Relaxed structures: amorphous SiO2/HfO2 with an oxide layer of 50% La and 50% V

Each slab has the added oxide between SiO2 below and HfO2 above. Learned potentials melted, quenched and relaxed it. DFT then relaxed only its middle, for up to 12 steps.

A slab (Hf24La4O112Si24V4), relaxed in r2SCAN:
168
Lattice="10.5 0 0 0 10.5 0 0 0 30" pbc="T T F"
O 0.204 5.249 5.396
O 2.096 7.242 5.529
O 9.776 2.42 5.651
O 7.37 8.236 5.734
O 7.091 1.838 5.796
O 10 7.893 5.752
O 4.869 7.239 5.865
O 8.949 10.359 5.86
Si 0.604 6.722 6.016
Si 10.411 3.842 6.233
Si 8.625 1.405 6.282
Si 8.78 8.806 6.333
O 4.255 3.054 6.401
Si 3.409 7.758 6.374
O 3.461 9.398 6.398
Si 6.324 7.329 6.587
Si 5.748 2.313 6.684
O 1.421 3.504 6.816
O 7.015 5.874 6.776
O 9.135 4.276 7.146
O 5.224 0.851 7.205
Si 2.862 2.906 7.322
Si 3.783 0.12 7.429
O 2.651 1.291 7.392
O 6.499 3.457 7.556
Si 7.624 4.631 7.6
O 0.657 6.54 7.634
O 8.755 1.414 7.926
O 3.221 7.095 7.852
O 8.639 8.682 7.981
O 6.136 8.044 8.05
Si 1.826 6.92 8.675
O 3.176 3.6 8.781
Si 7.291 8.768 8.941
O 3.758 9.966 8.89
O 7.843 4.937 9.164
O 7.026 10.352 9.188
Si 8.063 1.106 9.364
O 1.688 8.32 9.474
O 1.929 5.696 9.75
O 7.292 2.418 9.972
Si 2.966 9.176 10.03
Si 2.9 4.446 10.125
O 9.23 0.668 10.411
Si 7.722 3.949 10.412
O 7.585 8.109 10.414
O 4.364 5.02 10.474
O 4.129 8.256 10.677
O 9.176 3.788 11.093
O 2.369 10.158 11.151
O 2.419 3.554 11.39
O 6.739 4.737 11.422
Si 5.224 5.182 11.803
Si 9.355 0.46 12.015
Si 7.637 8.348 12.037
Si 4.633 8.217 12.216
O 4.891 6.632 12.449
O 0.347 0.169 12.494
O 6.135 8.817 12.506
O 8.427 9.71 12.476
Si 9.406 3.285 12.614
O 8.665 1.789 12.745
O 8.281 7.086 12.824
O 0.423 2.927 12.86
Si 2.03 3.035 12.906
V 2.069 10.289 12.912
O 4.87 4.166 13.008
O 2.561 1.431 13.139
O 3.617 9.097 13.095
O 8.83 4.442 13.553
Si 8.266 5.913 14.014
O 2.449 3.882 14.162
O 6.676 5.712 14.243
O 1.519 9.412 14.342
Si 5.536 4.549 14.431
La 6.757 0.733 14.687
O 6.161 3.253 15.133
O 9.075 6.295 15.337
O 4.635 0.466 15.45
O 8.88 1.379 15.58
O 4.591 5.2 15.603
V 1.31 8.723 16.009
O 6.909 9.491 16.096
O 2.272 1.585 16.336
O 10.309 3.837 16.318
O 1.177 6.957 16.25
La 2.412 3.935 16.447
O 10.472 9.414 16.623
V 9.186 2.56 16.721
V 3.807 1.097 16.792
La 5.407 7.875 16.781
O 2.66 9.267 16.873
O 4.451 2.665 17.082
Hf 5.763 4.301 17.145
Hf 10.087 5.913 17.066
O 7.621 3.152 17.158
O 6.781 6.031 17.204
La 8.361 9.783 18.004
O 9.509 1.706 18.186
O 4.024 5.025 18.21
O 9.262 7.343 18.183
O 4.259 0.31 18.32
O 1.148 5.128 18.423
O 9.095 4.652 18.72
O 4.023 7.904 18.755
O 6.689 8.08 18.814
O 1.527 0.784 18.892
O 6.875 1.087 18.93
O 1.439 7.982 19.026
O 6.492 4.388 19.105
Hf 2.724 6.327 19.222
Hf 7.738 6.255 19.18
Hf 2.634 9.685 19.16
Hf 7.857 2.789 19.324
O 9.547 9.78 19.995
O 4.191 2.614 20.249
Hf 5.352 0.925 20.34
Hf 0.3 1.1 20.363
Hf 0.079 4.526 20.354
Hf 10.489 8.044 20.434
Hf 5.366 8.116 20.446
Hf 5.024 4.33 20.532
O 9.385 2.726 20.557
O 9.328 6.355 20.586
O 4.066 9.78 20.597
O 4.046 6.133 20.686
O 1.317 2.893 20.83
O 6.627 2.734 20.946
O 1.393 6.146 20.856
O 6.608 6.356 20.852
O 1.399 9.747 20.925
O 6.561 9.725 20.92
O 0.218 1.008 22.528
O 5.467 1.007 22.529
O 0.217 4.507 22.526
O 5.467 4.508 22.531
O 0.216 8.013 22.527
O 5.467 8.007 22.527
O 2.746 1.012 22.723
O 7.996 1.005 22.728
O 2.746 4.511 22.724
O 7.994 4.504 22.724
O 2.745 8.013 22.72
O 7.995 8.009 22.726
Hf 1.631 2.761 23.011
Hf 6.88 2.754 23.014
Hf 1.631 6.262 23.008
Hf 6.881 6.256 23.013
Hf 1.628 9.762 23.009
Hf 6.88 9.757 23.014
Hf 4.215 1.008 24.114
Hf 9.468 1.006 24.116
Hf 4.217 4.509 24.116
Hf 9.468 4.506 24.111
Hf 4.215 8.01 24.111
Hf 9.467 8.009 24.114
O 0.263 2.76 24.484
O 3.07 2.761 24.54
O 5.512 2.757 24.488
O 8.321 2.757 24.541
O 0.264 6.261 24.481
O 3.071 6.262 24.535
O 5.513 6.261 24.487
O 8.323 6.256 24.536
O 0.259 9.762 24.483
O 3.064 9.761 24.539
O 5.506 9.757 24.482
O 8.316 9.758 24.547

A slab (Hf24La4O112Si24V4), relaxed in r2SCAN:
168
Lattice="10.5 0 0 0 10.5 0 0 0 30" pbc="T T F"
O 7.592 0.254 5.417
O 5.003 0.852 5.407
O 8.409 8.034 5.422
O 10.147 10.115 5.643
O 2.281 0.068 5.693
O 7.334 5.437 5.794
O 4.732 4.597 5.857
Si 8.635 9.6 5.944
O 6.743 2.852 5.962
Si 6.46 1.243 6.077
O 2.041 4.934 6.13
Si 3.574 0.929 6.205
O 3.147 2.494 6.16
O 9.927 5.965 6.227
Si 8.407 6.592 6.253
Si 6.264 4.363 6.412
Si 3.355 4.049 6.545
Si 0.918 10.482 6.591
Si 0.693 5.272 6.998
O 0.814 1.424 7.314
O 8.428 9.501 7.554
O 3.861 0.274 7.681
O 6.341 0.931 7.67
O 0.218 3.897 7.663
O 7.872 6.981 7.745
O 0.94 9.397 7.795
O 5.873 8.886 7.861
O 6.105 4.55 8.044
O 3.555 4.084 8.171
O 1.153 6.205 8.226
Si 7.405 8.448 8.249
Si 5.293 10.36 8.322
Si 0.314 2.493 8.404
O 9.287 2.164 8.797
Si 4.897 4.13 9.084
Si 0.597 9.41 9.394
O 5.317 2.634 9.452
O 1.24 2.344 9.746
Si 0.873 6.556 9.755
O 0.052 7.939 9.804
O 5.222 0.097 9.9
O 7.53 8.572 9.867
O 9.903 10.405 9.86
Si 9.032 1.265 10.125
O 1.999 9.703 10.207
Si 5.875 1.494 10.421
O 4.781 5.081 10.367
O 2.337 6.807 10.422
O 7.471 1.208 10.452
O 0.14 5.421 10.676
Si 0.88 2.124 11.339
O 9.761 1.965 11.403
O 6.488 6.78 11.41
Si 7.174 8.237 11.415
O 5.272 1.98 11.817
Si 5.316 5.733 11.764
Si 2.364 9.973 11.78
Si 2.553 7.02 11.994
O 1.536 0.836 12.067
O 1.317 3.482 12.094
O 6.186 9.331 12.09
Si 0.509 4.884 12.175
O 4.066 6.652 12.376
O 8.469 8.295 12.384
O 3.833 10.229 12.36
O 2.045 8.498 12.509
O 5.781 4.659 12.841
O 1.545 6.007 12.813
O 9.738 4.659 13.141
Si 5.175 9.889 13.21
V 5.638 2.515 13.473
O 5.705 0.708 14.012
Si 8.449 8.221 14.028
O 7.169 2.878 14.144
O 4.499 3.157 14.413
O 4.952 8.754 14.363
O 7.485 7.023 14.59
O 9.929 7.788 14.556
V 9.9 4.123 14.867
O 8.079 9.542 14.896
O 2.093 1.21 15.053
La 6.301 4.997 15.217
La 1.454 7.25 15.21
O 9.917 2.367 15.28
O 0.848 4.742 15.264
O 8.726 4.891 15.79
La 7.469 1.087 15.883
V 0.901 1.513 16.077
V 4.86 8.611 16.135
O 3.226 8.494 16.315
O 5.613 7.123 16.664
O 0.388 0.009 16.811
O 6.33 3.177 16.755
La 8.603 7.246 16.81
O 5.626 10.038 16.765
O 0.339 6.925 17.016
O 1.453 2.569 17.314
O 7.428 1.087 18.297
O 7.135 5.37 18.429
Hf 5.871 3.478 18.624
O 4.59 5.099 18.638
O 7.095 8.495 18.578
O 4.809 1.629 18.737
O 1.81 5.143 18.707
O 9.776 5.095 18.705
O 9.666 8.542 18.68
O 4.556 8.595 18.738
O 10.059 1.619 18.839
O 1.714 8.546 18.759
Hf 0.454 10.177 18.836
Hf 0.564 3.475 18.948
Hf 5.902 10.295 18.924
Hf 5.798 6.858 18.989
Hf 0.664 6.803 19.062
O 2.126 0.167 19.906
O 7.353 3.269 20.008
Hf 8.503 1.53 20.116
O 2.108 3.165 20.191
Hf 3.232 5.079 20.18
Hf 8.405 5.091 20.172
Hf 3.167 8.642 20.171
Hf 3.467 1.644 20.251
Hf 8.373 8.564 20.261
O 2.124 6.846 20.515
O 7.247 6.825 20.494
O 7.271 10.324 20.464
O 4.58 6.82 20.631
O 9.829 10.265 20.62
O 4.611 3.416 20.656
O 9.806 3.395 20.671
O 9.807 6.837 20.657
O 4.585 10.332 20.651
O 3.429 1.593 22.311
O 8.678 1.596 22.322
O 3.426 5.097 22.315
O 8.673 5.099 22.328
O 3.424 8.588 22.311
O 8.672 8.592 22.324
O 0.705 1.594 22.516
O 5.958 1.592 22.512
O 0.702 5.094 22.516
O 5.956 5.093 22.509
O 0.701 8.59 22.52
O 5.953 8.59 22.517
Hf 4.842 3.342 22.794
Hf 10.09 3.343 22.808
Hf 4.839 6.84 22.797
Hf 10.086 6.842 22.81
Hf 4.844 10.341 22.794
Hf 10.092 10.342 22.805
Hf 2.182 1.59 23.899
Hf 7.427 1.591 23.905
Hf 2.177 5.091 23.901
Hf 7.422 5.091 23.909
Hf 2.181 8.588 23.901
Hf 7.426 8.59 23.909
O 1.034 3.344 24.33
O 3.475 3.337 24.268
O 6.279 3.344 24.325
O 8.722 3.339 24.283
O 1.033 6.839 24.332
O 3.475 6.844 24.275
O 6.279 6.838 24.328
O 8.722 6.846 24.288
O 1.035 10.342 24.328
O 3.475 10.338 24.265
O 6.28 10.343 24.328
O 8.722 10.344 24.277

A slab (Hf24La4O112Si24V4), relaxed in r2SCAN:
168
Lattice="10.5 0 0 0 10.5 0 0 0 30" pbc="T T F"
O 1.678 7.81 5.242
O 2.26 10.498 5.474
O 1.025 2.388 5.684
O 1.518 5.007 5.739
O 9.948 6.637 5.707
O 4.038 8.484 5.894
O 7.526 5.428 6.013
Si 1.042 6.544 6.023
Si 2.509 8.99 6
Si 2.102 1.363 6.35
O 3.497 2.172 6.34
O 5.747 3.474 6.414
O 9.637 4.157 6.433
O 5.216 6.1 6.374
O 5.687 0.768 6.5
Si 0.705 3.779 6.459
Si 9.001 5.64 6.561
Si 6.244 4.941 6.86
Si 4.938 7.596 6.902
Si 4.978 2.168 6.954
O 6.199 8.6 7.174
O 1.365 6.654 7.622
O 2.074 9.091 7.552
Si 6.011 10.142 7.641
O 1.629 1.094 7.898
O 0.963 3.523 8.061
O 8.922 6.267 8.053
O 7.383 0.137 8.309
O 4.189 7.248 8.27
O 9.574 1.588 8.358
O 6.573 4.87 8.467
Si 1.471 7.997 8.548
O 4.911 2.234 8.597
Si 0.591 2.062 8.701
O 4.709 10.22 8.667
O 10.448 8.305 8.975
Si 8.236 1.189 9.177
Si 6.081 3.389 9.238
Si 9.115 7.374 9.248
O 7.436 2.55 9.419
O 7.866 8.413 9.489
Si 3.831 7.376 9.855
O 2.232 7.582 9.89
O 1.085 1.876 10.246
Si 4.668 10.169 10.283
O 8.627 0.296 10.496
O 4.333 6.067 10.608
O 5.659 3.863 10.698
O 9.154 6.586 10.687
O 4.334 8.647 10.696
Si 7.642 9.5 10.728
O 3.577 0.756 10.809
O 6.199 10.266 10.782
Si 2.352 1.748 11.26
O 2.865 3.283 11.518
Si 5.422 5.259 11.481
O 6.749 6.111 11.752
Si 8.169 6.901 11.958
O 7.907 8.529 12.013
O 1.836 1.194 12.712
O 4.672 4.788 12.842
Si 3.208 4.094 12.881
O 6.917 0.494 13.188
O 2.123 5.268 13.219
O 8.818 6.386 13.322
O 3.226 2.973 14.065
Si 2.206 1.689 14.211
Si 1.914 6.208 14.531
O 0.557 7.081 14.555
V 7.126 0.098 14.699
Si 9.514 6.467 14.8
O 3.159 0.51 14.949
O 3.086 7.299 14.861
O 8.934 0.046 15.026
O 6.279 9.21 15.073
O 1.005 2.006 15.183
O 9.783 4.985 15.384
O 5.51 5.893 15.494
O 6.116 1.415 15.598
O 8.74 7.482 15.751
O 2.208 5.298 15.872
V 4.465 1.017 16.096
V 4.022 6.16 16.217
La 2.301 9.008 16.561
V 9.278 0.505 16.663
O 8.973 2.159 16.666
La 0.436 3.614 16.665
La 6.309 3.805 16.717
O 4.024 2.386 16.796
La 6.884 7.734 16.954
O 4.202 7.548 17.146
O 0.385 10.42 17.215
O 4.258 10.288 17.269
O 4.234 4.924 17.436
O 7.602 5.374 17.442
O 7.921 10.223 17.376
O 2.323 9.085 18.954
O 5.989 1.164 19.14
O 9.453 1.189 19.148
O 2.194 3.874 19.136
O 6.067 3.88 19.129
O 9.629 3.938 19.142
O 6.074 9.116 19.137
O 2.479 1.091 19.174
O 2.414 6.39 19.209
O 5.963 6.424 19.2
O 9.584 6.437 19.228
O 9.456 9.192 19.304
Hf 0.666 0.012 19.467
Hf 4.267 0.061 19.455
Hf 4.204 5.305 19.489
Hf 7.811 5.285 19.462
Hf 7.731 10.492 19.528
Hf 0.733 5.299 19.747
Hf 2.449 2.572 20.667
Hf 6 2.594 20.695
Hf 9.465 2.601 20.699
Hf 5.979 7.846 20.715
Hf 2.464 7.888 20.677
Hf 9.485 7.853 20.751
O 0.704 1.492 20.919
O 4.241 1.509 20.91
O 4.199 6.776 20.943
O 7.736 6.758 20.917
O 7.724 1.484 20.961
O 4.198 4.025 21.075
O 7.766 4.006 21.128
O 0.761 6.764 21.125
O 0.796 9.293 21.132
O 4.175 9.296 21.057
O 7.686 9.271 21.188
O 0.701 3.998 21.253
O 2.472 2.883 22.841
O 5.974 2.883 22.843
O 9.474 2.885 22.845
O 2.474 8.133 22.83
O 5.971 8.136 22.831
O 9.474 8.139 22.829
O 2.473 0.16 23.025
O 5.973 0.16 23.028
O 9.473 0.164 23.026
O 2.474 5.407 23.036
O 5.974 5.408 23.034
O 9.474 5.41 23.024
Hf 0.722 4.293 23.325
Hf 4.223 4.293 23.326
Hf 7.724 4.292 23.326
Hf 0.722 9.545 23.312
Hf 4.222 9.543 23.311
Hf 7.723 9.546 23.311
Hf 2.473 1.625 24.421
Hf 5.973 1.625 24.423
Hf 9.474 1.626 24.424
Hf 2.474 6.882 24.417
Hf 5.974 6.882 24.417
Hf 9.474 6.88 24.412
O 0.723 0.476 24.843
O 4.221 0.477 24.841
O 7.723 0.477 24.845
O 0.724 2.919 24.797
O 4.222 2.919 24.796
O 7.722 2.918 24.799
O 0.719 5.731 24.847
O 4.224 5.732 24.849
O 7.727 5.733 24.846
O 0.722 8.171 24.783
O 4.221 8.172 24.784
O 7.72 8.172 24.78

A slab (Hf24La4O112Si24V4), relaxed in r2SCAN:
168
Lattice="10.5 0 0 0 10.5 0 0 0 30" pbc="T T F"
O 0.426 2.668 5.29
O 3.056 2.138 5.412
O 5.72 2.302 5.354
O 8.345 2.953 5.442
O 6.562 4.777 5.92
Si 6.883 3.196 6.05
Si 4.426 1.811 6.202
Si 1.737 2.535 6.245
Si 9.728 3.36 6.15
O 4.343 6.039 6.244
O 10.031 4.957 6.275
O 3.531 8.483 6.323
O 1.696 6.511 6.423
O 4.562 0.267 6.579
Si 3.181 6.99 6.824
O 1.871 3.975 7.014
Si 5.746 5.693 6.969
Si 0.891 5.282 7.115
O 1.403 1.349 7.321
Si 4.098 9.515 7.445
O 6.633 6.939 7.457
O 4.299 2.592 7.626
O 6.863 2.815 7.644
O 9.836 2.84 7.704
O 9.449 0.381 8.179
Si 0.095 1.511 8.277
O 5.412 4.876 8.33
O 5.341 8.984 8.335
Si 5.512 3.273 8.445
O 3.284 7.019 8.459
O 7.892 8.933 8.507
O 2.936 9.624 8.597
O 0.522 5.616 8.653
Si 6.588 8.017 8.661
Si 8.526 10.198 9.319
Si 2.826 8.231 9.451
O 0.623 1.598 9.799
O 5.504 2.504 9.827
O 7.513 0.816 9.953
O 1.404 7.714 10.013
O 6.429 7.341 10.105
Si 0.924 6.15 10.153
O 9.397 9.676 10.57
O 3.804 8.564 10.68
Si 6.293 1.469 10.789
O 2.086 5.226 10.82
O 2.844 0.558 10.973
O 5.387 0.201 11.241
Si 1.45 1.348 11.162
O 10.207 6.184 11.228
Si 3.955 9.995 11.428
O 6.465 5.169 11.587
Si 6.592 6.784 11.613
O 4.174 3.857 11.655
O 1.744 2.79 11.792
Si 2.61 4.147 11.923
O 6.535 2.509 12.03
Si 9.776 9.958 12.133
O 0.604 0.434 12.194
O 8.029 7.253 12.156
Si 5.684 3.911 12.268
Si 9.587 7.031 12.476
O 5.502 7.45 12.605
O 10.309 8.482 12.652
O 8.672 0.177 13.009
O 3.788 9.482 12.969
O 2.407 4.651 13.439
Si 4.855 8.436 13.703
O 5.541 4.138 13.835
O 9.714 6.289 13.919
O 5.922 9.355 14.507
O 3.999 7.699 14.84
La 9.033 1.41 14.901
O 9.002 3.813 14.871
O 7.122 5.795 14.949
O 3.758 0.707 15.043
Si 2.267 4.275 15.013
La 2.14 9.149 15.06
O 10.431 9.928 15.135
O 6.7 1.196 15.212
V 8.781 5.413 15.174
O 1.531 2.857 15.375
V 5.557 4.505 15.598
V 5.366 0.379 15.703
O 3.753 3.821 15.707
O 1.667 5.519 15.785
O 6.483 3.461 16.3
La 6.432 7.736 16.402
O 8.713 8.376 16.5
Hf 2.967 1.958 16.565
V 10.024 9.337 16.717
O 5.292 5.727 16.844
O 0.931 8.217 16.814
O 1.831 0.318 16.894
O 8.991 5.758 16.851
O 5.422 9.698 17.007
O 9.205 0.479 17.12
O 4.856 1.503 17.155
La 1.798 6.038 17.96
O 3.84 7.253 18.541
O 2.67 2.098 18.68
O 3.577 4.585 18.739
O 6.919 6.974 18.657
O 10.423 9.541 18.73
O 7.096 1.629 18.763
O 6.906 4.415 18.847
O 10.36 4.649 18.829
Hf 1.675 0.314 18.901
Hf 5.462 0.347 18.862
Hf 8.548 5.576 18.889
O 7.167 9.633 18.859
O 3.531 9.955 18.992
Hf 5.209 5.769 19.053
Hf 8.773 0.552 19.187
O 0.167 1.6 19.349
O 8.971 7.179 20.08
O 1.679 7.318 20.085
O 5.052 1.92 20.195
Hf 3.496 3.278 20.218
Hf 3.568 8.343 20.229
Hf 6.872 3.002 20.295
Hf 10.327 3.315 20.342
Hf 7.027 8.289 20.317
Hf 0.049 8.383 20.412
O 8.642 2.021 20.632
O 5.271 7.144 20.61
O 5.363 9.665 20.711
O 1.694 4.044 20.816
O 5.186 4.437 20.778
O 8.632 4.521 20.767
O 8.771 9.686 20.823
O 1.648 9.824 20.783
O 3.466 3.265 22.449
O 3.465 8.517 22.442
O 6.969 8.512 22.444
O 10.463 8.517 22.441
O 6.974 3.263 22.452
O 10.464 3.265 22.452
O 3.468 0.543 22.638
O 6.967 0.54 22.633
O 10.463 0.543 22.636
O 3.463 5.79 22.645
O 6.966 5.789 22.644
O 10.462 5.79 22.644
Hf 1.711 4.676 22.934
Hf 5.214 4.678 22.936
Hf 8.714 4.672 22.939
Hf 1.714 9.929 22.922
Hf 5.216 9.926 22.925
Hf 8.715 9.923 22.922
Hf 3.467 2.012 24.031
Hf 6.967 2.005 24.031
Hf 10.464 2.008 24.031
Hf 3.462 7.265 24.028
Hf 6.965 7.262 24.03
Hf 10.463 7.264 24.028
O 1.716 3.303 24.406
O 5.214 3.304 24.405
O 8.715 3.3 24.414
O 1.711 8.556 24.394
O 5.21 8.558 24.4
O 8.714 8.555 24.4
O 1.714 0.862 24.45
O 5.219 0.861 24.454
O 8.713 0.857 24.452
O 1.711 6.115 24.458
O 5.214 6.117 24.458
O 8.712 6.113 24.461

A slab (Hf24La4O112Si24V4), relaxed in r2SCAN:
168
Lattice="10.5 0 0 0 10.5 0 0 0 30" pbc="T T F"
O 8.34 2.939 5.262
O 9.342 5.638 5.502
O 2.795 9.296 5.692
O 0.24 7.899 5.826
O 4.373 0.968 5.85
O 0.444 3.66 5.86
Si 9.357 4.074 5.948
O 2.63 5.498 5.967
O 7.881 7.636 6.223
O 5.598 9.187 6.272
O 5.832 3.13 6.39
Si 9.432 7.019 6.369
Si 4.148 9.952 6.398
O 2.979 3.093 6.467
Si 1.805 4.212 6.592
O 5.072 6.774 6.56
Si 1.552 8.604 6.565
Si 4.413 2.364 6.699
Si 7.42 2.819 6.67
Si 6.339 7.835 6.837
Si 3.541 6.37 7.015
O 8.438 3.956 7.346
O 2.469 7.542 7.43
O 0.802 9.751 7.429
O 7.462 1.465 7.604
O 9.897 6.681 7.909
O 1.189 4.68 8.049
O 3.784 10.035 7.99
O 4.423 2.023 8.287
O 3.766 5.393 8.29
O 6.7 7.83 8.414
Si 0.62 0.262 8.668
O 9.77 1.144 8.654
O 1.883 1.278 8.668
Si 3.447 0.871 8.852
Si 0.252 5.694 8.91
Si 8.202 1.289 9.058
O 9.822 4.635 9.648
O 7.673 0.036 9.867
Si 4.21 5.469 9.887
O 8.107 2.599 9.984
O 0.82 6.695 9.998
Si 6.338 7.815 9.991
O 0.552 9.883 10.047
O 5.437 6.484 10.091
O 3.522 0.397 10.382
O 4.559 3.962 10.421
Si 8.796 3.894 10.591
O 5.719 9.196 10.599
O 5.773 1.481 10.934
O 3.134 6.203 10.852
O 7.609 4.901 10.97
O 7.611 7.51 10.975
Si 6.556 0.041 11.061
Si 1.711 6.768 11.331
Si 4.989 2.804 11.504
Si 0.674 9.695 11.658
Si 3.192 0.647 11.945
Si 7.691 6.209 11.917
O 1.484 8.265 11.904
O 9.676 3.595 11.954
O 1.626 0.401 12.214
O 3.642 2.195 12.228
O 1.294 5.666 12.476
O 9.794 9.806 12.466
O 7.252 10.449 12.492
O 5.914 3.446 12.637
O 9.123 6.163 12.711
O 4.007 10.122 12.896
V 10.296 4.896 12.951
O 6.545 6.04 13.032
Si 8.593 10.383 13.47
Si 6.041 4.658 13.729
O 8.912 1.312 14.141
O 10.342 4.282 14.431
O 4.585 4.857 14.378
O 5.272 8.121 14.563
O 8.274 9.328 14.641
V 4.389 9.528 14.551
O 7.012 4.034 14.856
O 5.244 0.224 15.284
O 2.96 9.072 15.529
O 9.344 6.812 15.69
La 4.902 2.713 15.775
La 8.802 2.841 15.8
O 1.499 6.185 15.797
La 3.895 6.456 15.946
O 2.247 3.369 16.14
La 7.581 8.309 16.425
V 0.113 6.398 16.665
O 3.137 1.051 16.917
O 6.74 2.163 17.015
O 0.646 1.06 17.076
O 4.77 4.622 17.075
O 10.002 4.74 17.133
Hf 1.909 9.812 17.138
O 0.484 8.259 17.182
O 5.448 7.822 17.288
V 2.053 2.323 17.353
O 8.932 2.672 18.512
O 8.496 7.035 18.571
O 3.257 9.336 18.586
O 3.237 2.974 18.662
O 8.85 9.857 18.722
O 0.858 2.8 18.84
O 0.542 6.29 18.816
O 3.345 6.4 18.81
Hf 7.033 2.049 18.953
Hf 4.595 4.586 19.045
O 0.891 9.944 18.995
Hf 4.759 7.922 19.145
Hf 10.141 1.075 19.214
Hf 10.067 4.453 19.151
Hf 10.173 8.192 19.153
O 6.24 0.31 19.384
O 5.837 6.087 19.499
O 5.986 3.406 19.72
Hf 7.571 6.547 20.322
Hf 2.068 6.313 20.426
O 6.327 8.294 20.376
Hf 7.583 9.851 20.42
Hf 2.235 2.774 20.493
Hf 2.356 9.89 20.468
O 1.005 4.553 20.612
O 8.747 4.906 20.589
O 1.07 8.081 20.62
O 8.675 1.107 20.677
O 0.949 1.151 20.733
O 3.51 4.613 20.847
O 3.472 1.096 20.859
O 3.578 8.161 20.899
O 8.884 8.168 20.866
O 2.379 2.901 22.533
O 7.63 2.9 22.523
O 2.38 6.399 22.534
O 7.631 6.4 22.523
O 2.379 9.902 22.534
O 7.63 9.901 22.524
O 4.905 2.896 22.728
O 10.157 2.897 22.724
O 4.905 6.395 22.727
O 10.158 6.398 22.721
O 4.905 9.896 22.728
O 10.156 9.896 22.725
Hf 3.792 1.147 23.02
Hf 9.044 1.146 23.008
Hf 3.792 4.646 23.02
Hf 9.044 4.647 23.008
Hf 3.793 8.146 23.019
Hf 9.044 8.146 23.008
Hf 1.127 2.896 24.116
Hf 6.381 2.895 24.11
Hf 1.126 6.396 24.115
Hf 6.381 6.395 24.109
Hf 1.127 9.895 24.116
Hf 6.381 9.895 24.11
O 2.421 1.149 24.493
O 5.234 1.145 24.541
O 7.674 1.149 24.48
O 10.48 1.146 24.536
O 2.421 4.646 24.491
O 5.234 4.646 24.541
O 7.674 4.648 24.478
O 10.48 4.647 24.538
O 2.422 8.148 24.49
O 5.234 8.145 24.541
O 7.673 8.148 24.478
O 10.479 8.145 24.538
